Relaxed structures from a DFT study of Mn at the coincidence interface of Rh(111) with Si-terminated 3C-SiC(111)

They can include metastable forms and reference structures, such as a clean host or a free molecule. Learned potentials proposed many of the starting structures, and made any amorphous part.

A slab (C36MnRh83Si36, net moment 9.7 μB), relaxed in r2SCAN with the first 30 atoms held:
156
Lattice="8.0618 4.6545 0 -8.0618 4.6545 0 0 0 36.14" pbc="T T F"
Si -5.377 3.107 14.035
Si -0.003 3.106 14.035
Si 5.372 3.107 14.035
Si -2.696 4.651 14.035
Si 2.679 4.651 14.035
Si 8.054 4.651 14.035
Si -5.374 6.2 14.035
Si 0 6.201 14.035
Si 5.375 6.201 14.035
C -4.483 4.653 14.525
C 0.892 4.653 14.525
C 6.267 4.653 14.525
C 0.892 1.55 14.658
C -1.795 3.102 14.677
C 3.579 3.101 14.677
C -1.795 6.204 14.658
C 3.579 6.204 14.658
C 0.892 7.756 14.677
Rh -3.145 2.312 16.517
Rh -0.436 2.327 16.517
Rh 2.23 2.311 16.517
Rh -7.179 4.664 16.517
Rh -1.804 4.665 16.517
Rh 3.57 4.665 16.517
Rh -3.123 6.982 16.517
Rh -0.457 6.966 16.517
Rh 2.251 6.982 16.517
Rh -4.483 4.653 16.585
Rh 0.892 4.653 16.585
Rh 6.267 4.653 16.585
Si 2.683 1.55 6.496
Si -0.004 3.1 6.496
Si 5.37 3.1 6.496
Si -2.69 4.652 6.496
Si 2.685 4.652 6.496
Si 8.059 4.652 6.496
Si -0.004 6.205 6.496
Si 5.371 6.205 6.496
Si 2.683 7.755 6.496
C 0.892 1.549 7.093
C -1.795 3.101 7.094
C 3.579 3.101 7.094
C -4.482 4.652 7.089
C 0.892 4.652 7.089
C 6.267 4.652 7.089
C -1.795 6.204 7.093
C 3.579 6.204 7.093
C 0.892 7.755 7.094
Si 0.892 1.549 9.001
Si -1.795 3.101 9.002
Si 3.579 3.101 9.002
Si -4.482 4.652 8.996
Si 0.892 4.652 8.996
Si 6.267 4.652 8.996
Si -1.795 6.204 9.001
Si 3.579 6.204 9.001
Si 0.892 7.755 9.002
C -0.901 1.547 9.61
C -3.588 3.103 9.61
C 1.786 3.103 9.61
C -6.271 4.653 9.61
C -0.896 4.653 9.61
C 4.478 4.653 9.61
C -3.588 6.201 9.61
C 1.787 6.201 9.61
C -0.901 7.758 9.61
Si -0.9 1.547 11.513
Si -3.588 3.103 11.512
Si 1.786 3.103 11.513
Si -6.271 4.653 11.513
Si -0.897 4.653 11.513
Si 4.478 4.653 11.513
Si -3.588 6.202 11.513
Si 1.787 6.202 11.513
Si -0.901 7.758 11.513
C -2.696 1.56 12.121
C 2.679 1.56 12.121
C -0.01 3.092 12.121
C -8.054 4.652 12.121
C -2.68 4.652 12.121
C 2.695 4.652 12.121
C -0.008 6.214 12.121
C -2.697 7.746 12.121
C 2.677 7.746 12.121
Rh 0.887 1.546 18.671
Rh -1.804 1.56 18.737
Rh -5.841 3.864 18.736
Rh -3.131 3.869 18.737
Rh -0.466 3.864 18.734
Rh 2.244 3.869 18.735
Rh 4.909 3.864 18.736
Rh -4.491 6.214 18.737
Rh -1.8 6.2 18.671
Rh 0.883 6.214 18.736
Rh 3.574 6.2 18.671
Rh -0.443 8.524 18.737
Rh -0.46 0.769 20.903
Rh -4.491 3.093 20.903
Rh -1.805 3.095 20.935
Rh 0.883 3.094 20.904
Rh 3.572 3.095 20.935
Rh -5.837 5.423 20.903
Rh -3.147 5.423 20.903
Rh -0.462 5.422 20.904
Rh 2.227 5.422 20.903
Rh 4.912 5.423 20.903
Rh -1.804 7.747 20.903
Rh 0.883 7.751 20.935
Rh -3.155 2.316 23.111
Rh -0.463 2.316 23.106
Rh 2.222 2.319 23.106
Rh -7.18 4.649 23.111
Rh -4.494 4.644 23.108
Rh -1.805 4.644 23.107
Rh 0.88 4.644 23.118
Rh 3.568 4.645 23.106
Rh 6.255 4.644 23.108
Rh -3.148 6.968 23.111
Rh -0.464 6.972 23.106
Rh 2.223 6.969 23.106
Rh -1.805 1.538 25.315
Rh 0.877 1.532 25.295
Rh -5.839 3.863 25.314
Rh -3.152 3.87 25.315
Rh -0.465 3.867 25.321
Rh 2.219 3.867 25.321
Rh 4.906 3.871 25.314
Rh -4.502 6.193 25.315
Rh -1.816 6.197 25.295
Rh 0.877 6.192 25.321
Rh 3.571 6.197 25.295
Rh -0.47 8.517 25.315
Rh -0.46 0.763 27.489
Rh -4.496 3.085 27.489
Rh -1.807 3.092 27.499
Rh 0.876 3.104 27.509
Rh 3.559 3.093 27.499
Rh -5.848 5.417 27.489
Rh -3.151 5.423 27.489
Rh -0.456 5.411 27.509
Rh 2.209 5.41 27.509
Rh 4.904 5.423 27.489
Rh -1.815 7.74 27.489
Rh 0.876 7.739 27.499
Rh -3.165 2.308 29.648
Rh -0.482 2.308 29.645
Rh 2.229 2.306 29.645
Rh -7.189 4.647 29.648
Rh -1.824 4.631 29.645
Rh 3.569 4.633 29.645
Rh -3.151 6.963 29.648
Rh -0.47 6.979 29.645
Rh 2.216 6.979 29.645
Rh -4.501 4.64 29.653
Rh 6.248 4.64 29.653
Mn 0.873 4.64 29.794

A slab (C36MnRh84Si36, net moment 1.9 μB), relaxed in r2SCAN with the first 30 atoms held:
157
Lattice="8.0618 4.6545 0 -8.0618 4.6545 0 0 0 36.14" pbc="T T F"
Si -5.377 3.107 14.035
Si -0.003 3.106 14.035
Si 5.372 3.107 14.035
Si -2.696 4.651 14.035
Si 2.679 4.651 14.035
Si 8.054 4.651 14.035
Si -5.374 6.2 14.035
Si 0 6.201 14.035
Si 5.375 6.201 14.035
C -4.483 4.653 14.525
C 0.892 4.653 14.525
C 6.267 4.653 14.525
C 0.892 1.55 14.658
C -1.795 3.102 14.677
C 3.579 3.101 14.677
C -1.795 6.204 14.658
C 3.579 6.204 14.658
C 0.892 7.756 14.677
Rh -3.145 2.312 16.517
Rh -0.436 2.327 16.517
Rh 2.23 2.311 16.517
Rh -7.179 4.664 16.517
Rh -1.804 4.665 16.517
Rh 3.57 4.665 16.517
Rh -3.123 6.982 16.517
Rh -0.457 6.966 16.517
Rh 2.251 6.982 16.517
Rh -4.483 4.653 16.585
Rh 0.892 4.653 16.585
Rh 6.267 4.653 16.585
Mn 0.892 1.55 4.688
Si 0.014 0.028 6.463
Si -2.678 1.55 6.49
Si 2.65 1.55 6.462
Si -5.385 3.112 6.49
Si 0.013 3.071 6.463
Si 5.368 3.105 6.513
Si -2.693 4.648 6.514
Si 2.678 4.641 6.49
Si 0.001 6.205 6.513
C -1.788 3.102 7.086
C 3.576 3.094 7.086
C 0.888 4.647 7.081
C -4.485 4.659 7.081
C 6.274 4.652 7.081
C -1.795 6.204 7.084
C 3.579 6.204 7.062
C 0.888 7.762 7.085
C 0.892 1.55 7.203
Si 0.892 1.55 9.038
Si -1.792 3.098 8.997
Si 3.575 3.099 8.997
Si 0.893 4.648 8.992
Si -4.486 4.654 8.992
Si 6.27 4.655 8.992
Si -1.795 6.204 9.002
Si 3.579 6.204 8.987
Si 0.893 7.76 8.997
C -0.907 1.547 9.627
C -3.589 3.103 9.601
C 1.789 3.109 9.627
C -6.268 4.647 9.627
C -0.896 4.652 9.607
C 4.478 4.654 9.601
C -3.588 6.202 9.607
C 1.787 6.202 9.601
C -0.901 7.758 9.607
Si -0.905 1.547 11.518
Si -3.589 3.102 11.508
Si 1.789 3.107 11.518
Si -6.269 4.649 11.518
Si -0.896 4.652 11.511
Si 4.477 4.654 11.508
Si -3.589 6.202 11.511
Si 1.788 6.202 11.508
Si -0.9 7.759 11.511
C -2.699 1.56 12.124
C 2.679 1.56 12.124
C -0.01 3.092 12.124
C -8.054 4.651 12.124
C -2.68 4.651 12.119
C 2.696 4.654 12.124
C -0.008 6.214 12.119
C -2.698 7.747 12.119
C 2.679 7.744 12.124
Rh 0.89 1.549 18.671
Rh -1.8 1.562 18.736
Rh -5.837 3.867 18.736
Rh -3.127 3.872 18.736
Rh -0.462 3.867 18.736
Rh 2.248 3.872 18.736
Rh 4.912 3.867 18.736
Rh -4.488 6.217 18.736
Rh -1.797 6.203 18.671
Rh 0.887 6.217 18.737
Rh 3.577 6.203 18.671
Rh -0.44 8.526 18.736
Rh -0.454 0.773 20.903
Rh -4.486 3.098 20.904
Rh -1.798 3.1 20.933
Rh 0.889 3.098 20.904
Rh 3.577 3.1 20.933
Rh -5.831 5.427 20.904
Rh -3.141 5.427 20.903
Rh -0.457 5.427 20.904
Rh 2.233 5.427 20.903
Rh 4.918 5.427 20.904
Rh -1.798 7.752 20.904
Rh 0.889 7.754 20.933
Rh -3.145 2.324 23.107
Rh -0.455 2.321 23.108
Rh 2.23 2.324 23.107
Rh -7.172 4.652 23.108
Rh -4.486 4.651 23.11
Rh -1.797 4.652 23.108
Rh 0.888 4.651 23.11
Rh 3.577 4.652 23.108
Rh 6.263 4.651 23.11
Rh -3.142 6.976 23.108
Rh -0.457 6.978 23.107
Rh 2.232 6.976 23.108
Rh -1.8 1.546 25.315
Rh 0.887 1.547 25.31
Rh -5.831 3.875 25.315
Rh -3.145 3.874 25.315
Rh -0.456 3.875 25.315
Rh 2.23 3.874 25.315
Rh 4.918 3.875 25.315
Rh -4.487 6.201 25.315
Rh -1.8 6.202 25.31
Rh 0.887 6.201 25.315
Rh 3.575 6.202 25.31
Rh -0.458 8.529 25.315
Rh -0.455 0.772 27.492
Rh -4.487 3.098 27.492
Rh -1.799 3.099 27.493
Rh 0.887 3.098 27.493
Rh 3.575 3.099 27.493
Rh -5.831 5.427 27.492
Rh -3.142 5.426 27.492
Rh -0.456 5.427 27.492
Rh 2.233 5.426 27.492
Rh 4.918 5.427 27.492
Rh -1.8 7.753 27.492
Rh 0.888 7.753 27.493
Rh -3.147 2.32 29.646
Rh -0.457 2.321 29.646
Rh 2.228 2.321 29.646
Rh -4.489 4.649 29.645
Rh 0.885 4.649 29.645
Rh 6.26 4.649 29.645
Rh -7.177 4.65 29.646
Rh -1.803 4.65 29.646
Rh 3.572 4.65 29.646
Rh -3.144 6.975 29.646
Rh -0.46 6.975 29.646
Rh 2.23 6.975 29.646

A slab (C36MnRh83Si36, net moment 7.4 μB), relaxed in r2SCAN with the first 30 atoms held:
156
Lattice="8.0618 4.6545 0 -8.0618 4.6545 0 0 0 36.14" pbc="T T F"
Si -5.377 3.107 14.035
Si -0.003 3.106 14.035
Si 5.372 3.107 14.035
Si -2.696 4.651 14.035
Si 2.679 4.651 14.035
Si 8.054 4.651 14.035
Si -5.374 6.2 14.035
Si 0 6.201 14.035
Si 5.375 6.201 14.035
C -4.483 4.653 14.525
C 0.892 4.653 14.525
C 6.267 4.653 14.525
C 0.892 1.55 14.658
C -1.795 3.102 14.677
C 3.579 3.101 14.677
C -1.795 6.204 14.658
C 3.579 6.204 14.658
C 0.892 7.756 14.677
Rh -3.145 2.312 16.517
Rh -0.436 2.327 16.517
Rh 2.23 2.311 16.517
Rh -7.179 4.664 16.517
Rh -1.804 4.665 16.517
Rh 3.57 4.665 16.517
Rh -3.123 6.982 16.517
Rh -0.457 6.966 16.517
Rh 2.251 6.982 16.517
Rh -4.483 4.653 16.585
Rh 0.892 4.653 16.585
Rh 6.267 4.653 16.585
Si 2.683 1.55 6.496
Si -0.004 3.1 6.496
Si 5.37 3.1 6.496
Si -2.69 4.652 6.496
Si 2.685 4.652 6.496
Si 8.059 4.652 6.496
Si -0.004 6.205 6.496
Si 5.371 6.205 6.496
Si 2.683 7.755 6.496
C 0.892 1.549 7.093
C -1.795 3.101 7.094
C 3.579 3.101 7.094
C -4.482 4.652 7.089
C 0.892 4.652 7.089
C 6.267 4.652 7.089
C -1.795 6.204 7.093
C 3.579 6.204 7.093
C 0.892 7.755 7.094
Si 0.892 1.549 9.001
Si -1.795 3.101 9.002
Si 3.579 3.101 9.002
Si -4.482 4.652 8.996
Si 0.892 4.652 8.996
Si 6.267 4.652 8.996
Si -1.795 6.204 9.001
Si 3.579 6.204 9.001
Si 0.892 7.755 9.002
C -0.901 1.547 9.61
C -3.588 3.103 9.61
C 1.786 3.103 9.61
C -6.271 4.653 9.61
C -0.896 4.653 9.61
C 4.478 4.653 9.61
C -3.588 6.201 9.61
C 1.787 6.201 9.61
C -0.901 7.758 9.61
Si -0.9 1.547 11.513
Si -3.588 3.103 11.512
Si 1.786 3.103 11.513
Si -6.271 4.653 11.513
Si -0.897 4.653 11.513
Si 4.478 4.653 11.513
Si -3.588 6.202 11.513
Si 1.787 6.202 11.513
Si -0.901 7.758 11.513
C -2.696 1.56 12.121
C 2.679 1.56 12.121
C -0.01 3.092 12.121
C -8.054 4.652 12.121
C -2.68 4.652 12.121
C 2.695 4.652 12.121
C -0.008 6.214 12.121
C -2.697 7.746 12.121
C 2.677 7.746 12.121
Rh 0.887 1.546 18.671
Rh -1.804 1.56 18.737
Rh -5.841 3.864 18.736
Rh -3.131 3.869 18.737
Rh -0.466 3.864 18.734
Rh 2.244 3.869 18.735
Rh 4.909 3.864 18.736
Rh -4.491 6.214 18.737
Rh -1.8 6.2 18.671
Rh 0.883 6.214 18.736
Rh 3.574 6.2 18.671
Rh -0.443 8.524 18.737
Rh -0.46 0.769 20.903
Rh -4.491 3.093 20.903
Rh -1.805 3.095 20.935
Rh 0.883 3.094 20.904
Rh 3.572 3.095 20.935
Rh -5.837 5.423 20.903
Rh -3.147 5.423 20.903
Rh -0.462 5.422 20.904
Rh 2.227 5.422 20.903
Rh 4.912 5.423 20.903
Rh -1.804 7.747 20.903
Rh 0.883 7.751 20.935
Rh -3.155 2.316 23.111
Rh -0.463 2.316 23.106
Rh 2.222 2.319 23.106
Rh -7.18 4.649 23.111
Rh -4.494 4.644 23.108
Rh -1.805 4.644 23.107
Rh 0.88 4.644 23.118
Rh 3.568 4.645 23.106
Rh 6.255 4.644 23.108
Rh -3.148 6.968 23.111
Rh -0.464 6.972 23.106
Rh 2.223 6.969 23.106
Rh -1.805 1.538 25.315
Rh 0.877 1.532 25.295
Rh -5.839 3.863 25.314
Rh -3.152 3.87 25.315
Rh -0.465 3.867 25.321
Rh 2.219 3.867 25.321
Rh 4.906 3.871 25.314
Rh -4.502 6.193 25.315
Rh -1.816 6.197 25.295
Rh 0.877 6.192 25.321
Rh 3.571 6.197 25.295
Rh -0.47 8.517 25.315
Rh -0.46 0.763 27.489
Rh -4.496 3.085 27.489
Rh -1.807 3.092 27.499
Rh 0.876 3.104 27.509
Rh 3.559 3.093 27.499
Rh -5.848 5.417 27.489
Rh -3.151 5.423 27.489
Rh -0.456 5.411 27.509
Rh 2.209 5.41 27.509
Rh 4.904 5.423 27.489
Rh -1.815 7.74 27.489
Rh 0.876 7.739 27.499
Rh -3.165 2.308 29.648
Rh -0.482 2.308 29.645
Rh 2.229 2.306 29.645
Rh -7.189 4.647 29.648
Rh -1.824 4.631 29.645
Rh 3.569 4.633 29.645
Rh -3.151 6.963 29.648
Rh -0.47 6.979 29.645
Rh 2.216 6.979 29.645
Rh -4.501 4.64 29.653
Rh 6.248 4.64 29.653
Mn 0.873 4.64 29.794

A slab (C36MnRh83Si36, net moment 11.2 μB), relaxed in r2SCAN with the first 30 atoms held:
156
Lattice="8.0618 4.6545 0 -8.0618 4.6545 0 0 0 36.14" pbc="T T F"
Si -5.377 3.107 14.035
Si -0.003 3.106 14.035
Si 5.372 3.107 14.035
Si -2.696 4.651 14.035
Si 2.679 4.651 14.035
Si 8.054 4.651 14.035
Si -5.374 6.2 14.035
Si 0 6.201 14.035
Si 5.375 6.201 14.035
C -4.483 4.653 14.525
C 0.892 4.653 14.525
C 6.267 4.653 14.525
C 0.892 1.55 14.658
C -1.795 3.102 14.677
C 3.579 3.101 14.677
C -1.795 6.204 14.658
C 3.579 6.204 14.658
C 0.892 7.756 14.677
Rh -3.145 2.312 16.517
Rh -0.436 2.327 16.517
Rh 2.23 2.311 16.517
Rh -7.179 4.664 16.517
Rh -1.804 4.665 16.517
Rh 3.57 4.665 16.517
Rh -3.123 6.982 16.517
Rh -0.457 6.966 16.517
Rh 2.251 6.982 16.517
Rh -4.483 4.653 16.585
Rh 0.892 4.653 16.585
Rh 6.267 4.653 16.585
Si 2.683 1.55 6.496
Si -0.004 3.1 6.496
Si 5.371 3.1 6.496
Si -2.69 4.652 6.496
Si 2.685 4.652 6.496
Si 8.059 4.652 6.496
Si -0.004 6.205 6.496
Si 5.371 6.205 6.496
Si 2.683 7.755 6.496
C 0.892 1.549 7.093
C -1.795 3.101 7.094
C 3.58 3.101 7.094
C -4.482 4.652 7.089
C 0.892 4.652 7.089
C 6.267 4.652 7.089
C -1.795 6.204 7.093
C 3.58 6.204 7.093
C 0.892 7.755 7.094
Si 0.892 1.549 9.001
Si -1.795 3.101 9.002
Si 3.58 3.101 9.002
Si -4.482 4.652 8.996
Si 0.892 4.652 8.996
Si 6.267 4.652 8.996
Si -1.795 6.204 9.001
Si 3.579 6.204 9.001
Si 0.892 7.755 9.002
C -0.9 1.547 9.61
C -3.588 3.103 9.61
C 1.786 3.103 9.61
C -6.271 4.653 9.61
C -0.896 4.653 9.61
C 4.478 4.653 9.61
C -3.588 6.201 9.61
C 1.787 6.201 9.61
C -0.901 7.758 9.61
Si -0.9 1.547 11.513
Si -3.588 3.103 11.512
Si 1.786 3.103 11.513
Si -6.271 4.653 11.513
Si -0.896 4.653 11.513
Si 4.478 4.653 11.513
Si -3.588 6.202 11.513
Si 1.787 6.202 11.513
Si -0.901 7.758 11.513
C -2.696 1.56 12.121
C 2.679 1.56 12.121
C -0.01 3.092 12.121
C -8.054 4.652 12.121
C -2.679 4.651 12.121
C 2.695 4.652 12.121
C -0.008 6.214 12.121
C -2.697 7.746 12.121
C 2.677 7.746 12.121
Rh 0.889 1.548 18.67
Rh -1.801 1.563 18.736
Rh -5.838 3.867 18.736
Rh -3.126 3.871 18.737
Rh -0.464 3.867 18.735
Rh 2.247 3.873 18.736
Rh 4.912 3.867 18.735
Rh -4.489 6.217 18.736
Rh -1.798 6.203 18.67
Rh 0.887 6.216 18.736
Rh 3.577 6.203 18.67
Rh -0.441 8.526 18.737
Rh -0.455 0.772 20.9
Rh -4.485 3.098 20.9
Rh -1.797 3.098 20.937
Rh 0.889 3.098 20.901
Rh 3.575 3.1 20.93
Rh -5.831 5.426 20.906
Rh -3.141 5.426 20.9
Rh -0.457 5.427 20.903
Rh 2.233 5.43 20.907
Rh 4.917 5.426 20.903
Rh -1.801 7.75 20.907
Rh 0.888 7.754 20.93
Rh -3.149 2.324 23.107
Rh -0.46 2.323 23.101
Rh 2.228 2.322 23.108
Rh 0.887 4.647 23.11
Rh 3.576 4.649 23.108
Rh -7.172 4.652 23.109
Rh -4.489 4.651 23.111
Rh -1.801 4.654 23.108
Rh 6.264 4.652 23.11
Rh -3.14 6.977 23.1
Rh -0.456 6.979 23.107
Rh 2.231 6.971 23.1
Rh -1.802 1.547 25.317
Rh 0.884 1.548 25.306
Rh -5.833 3.873 25.311
Rh -3.153 3.877 25.319
Rh -0.46 3.875 25.317
Rh 2.228 3.867 25.319
Rh 4.917 3.874 25.317
Rh -4.488 6.2 25.311
Rh -1.801 6.202 25.311
Rh 0.886 6.199 25.317
Rh 3.572 6.2 25.311
Rh -0.454 8.531 25.319
Rh -0.443 0.773 27.493
Rh -4.497 3.109 27.495
Rh -1.804 3.1 27.49
Rh 0.89 3.085 27.494
Rh 3.567 3.086 27.495
Mn -5.832 5.425 27.503
Rh -3.157 5.427 27.493
Rh -0.458 5.425 27.49
Rh 2.231 5.423 27.488
Rh 4.916 5.427 27.49
Rh -1.8 7.753 27.49
Rh 0.893 7.763 27.495
Rh -3.146 2.317 29.638
Rh -0.455 2.318 29.638
Rh 2.227 2.314 29.64
Rh 6.256 4.648 29.638
Rh -7.175 4.652 29.639
Rh -4.496 4.652 29.639
Rh -1.802 4.65 29.637
Rh 0.883 4.651 29.637
Rh 3.571 4.651 29.638
Rh -3.15 6.972 29.639
Rh -0.462 6.973 29.639
Rh 2.228 6.98 29.638

A slab (C36MnRh84Si36, net moment 13 μB), relaxed in r2SCAN with the first 30 atoms held:
157
Lattice="8.0618 4.6545 0 -8.0618 4.6545 0 0 0 36.14" pbc="T T F"
Si -5.377 3.107 14.035
Si -0.003 3.106 14.035
Si 5.372 3.107 14.035
Si -2.696 4.651 14.035
Si 2.679 4.651 14.035
Si 8.054 4.651 14.035
Si -5.374 6.2 14.035
Si 0 6.201 14.035
Si 5.375 6.201 14.035
C -4.483 4.653 14.525
C 0.892 4.653 14.525
C 6.267 4.653 14.525
C 0.892 1.55 14.658
C -1.795 3.102 14.677
C 3.579 3.101 14.677
C -1.795 6.204 14.658
C 3.579 6.204 14.658
C 0.892 7.756 14.677
Rh -3.145 2.312 16.517
Rh -0.436 2.327 16.517
Rh 2.23 2.311 16.517
Rh -7.179 4.664 16.517
Rh -1.804 4.665 16.517
Rh 3.57 4.665 16.517
Rh -3.123 6.982 16.517
Rh -0.457 6.966 16.517
Rh 2.251 6.982 16.517
Rh -4.483 4.653 16.585
Rh 0.892 4.653 16.585
Rh 6.267 4.653 16.585
Mn 0.892 1.549 4.679
Si 0.018 0.034 6.466
Si -2.682 1.55 6.495
Si 2.642 1.55 6.465
Si -5.383 3.108 6.495
Si 0.016 3.064 6.465
Si 5.367 3.107 6.512
Si -2.694 4.646 6.512
Si 2.68 4.645 6.495
Si 0.004 6.205 6.513
C -1.787 3.101 7.082
C 3.575 3.094 7.082
C 0.888 4.645 7.077
C -4.487 4.66 7.077
C 6.275 4.653 7.077
C -1.795 6.204 7.082
C 3.579 6.204 7.069
C 0.888 7.763 7.082
C 0.892 1.55 7.213
Si 0.892 1.55 9.044
Si -1.791 3.098 8.995
Si 3.575 3.099 8.995
Si 0.892 4.647 8.99
Si -4.487 4.655 8.99
Si 6.271 4.655 8.99
Si -1.795 6.204 9
Si 3.579 6.204 8.991
Si 0.892 7.761 8.995
C -0.908 1.547 9.628
C -3.588 3.104 9.6
C 1.79 3.11 9.628
C -6.267 4.646 9.628
C -0.896 4.653 9.606
C 4.478 4.653 9.601
C -3.588 6.202 9.606
C 1.786 6.201 9.601
C -0.901 7.758 9.606
Si -0.906 1.547 11.519
Si -3.589 3.102 11.508
Si 1.789 3.108 11.519
Si -6.268 4.648 11.519
Si -0.896 4.652 11.51
Si 4.477 4.654 11.508
Si -3.589 6.202 11.51
Si 1.788 6.202 11.508
Si -0.901 7.758 11.51
C -2.699 1.56 12.125
C 2.679 1.56 12.124
C -0.011 3.092 12.124
C -8.054 4.651 12.124
C -2.68 4.651 12.119
C 2.697 4.655 12.125
C -0.008 6.214 12.119
C -2.697 7.747 12.119
C 2.679 7.743 12.125
Rh 0.89 1.548 18.67
Rh -1.801 1.562 18.736
Rh -5.837 3.867 18.736
Rh -3.127 3.872 18.736
Rh -0.463 3.867 18.735
Rh 2.247 3.872 18.736
Rh 4.912 3.867 18.735
Rh -4.488 6.217 18.736
Rh -1.797 6.203 18.67
Rh 0.887 6.217 18.736
Rh 3.577 6.203 18.67
Rh -0.44 8.526 18.736
Rh -0.454 0.773 20.903
Rh -4.486 3.098 20.903
Rh -1.798 3.099 20.933
Rh 0.889 3.097 20.903
Rh 3.576 3.099 20.933
Rh -5.831 5.427 20.904
Rh -3.142 5.427 20.903
Rh -0.457 5.427 20.904
Rh 2.233 5.427 20.903
Rh 4.918 5.427 20.904
Rh -1.799 7.752 20.903
Rh 0.889 7.754 20.933
Rh -3.145 2.324 23.107
Rh -0.455 2.321 23.107
Rh 2.229 2.324 23.107
Rh -7.172 4.652 23.107
Rh -4.486 4.65 23.11
Rh -1.798 4.652 23.107
Rh 0.888 4.65 23.11
Rh 3.577 4.652 23.107
Rh 6.263 4.65 23.11
Rh -3.142 6.975 23.107
Rh -0.458 6.978 23.107
Rh 2.232 6.975 23.107
Rh -1.8 1.546 25.315
Rh 0.887 1.547 25.309
Rh -5.831 3.874 25.315
Rh -3.145 3.874 25.315
Rh -0.457 3.874 25.315
Rh 2.229 3.874 25.315
Rh 4.918 3.874 25.315
Rh -4.487 6.2 25.315
Rh -1.8 6.201 25.309
Rh 0.887 6.2 25.315
Rh 3.574 6.201 25.309
Rh -0.458 8.528 25.315
Rh -0.455 0.771 27.492
Rh -4.488 3.098 27.492
Rh -1.8 3.098 27.493
Rh 0.887 3.098 27.492
Rh 3.575 3.098 27.493
Rh -5.831 5.426 27.492
Rh -3.142 5.426 27.492
Rh -0.457 5.426 27.492
Rh 2.232 5.426 27.492
Rh 4.918 5.426 27.492
Rh -1.8 7.752 27.492
Rh 0.887 7.753 27.493
Rh -3.147 2.32 29.645
Rh -0.458 2.32 29.645
Rh 2.227 2.32 29.645
Rh -7.178 4.65 29.645
Rh -4.49 4.648 29.645
Rh -1.803 4.65 29.645
Rh 0.885 4.648 29.645
Rh 3.571 4.65 29.645
Rh 6.259 4.648 29.645
Rh -3.145 6.975 29.645
Rh -0.46 6.974 29.645
Rh 2.229 6.975 29.645
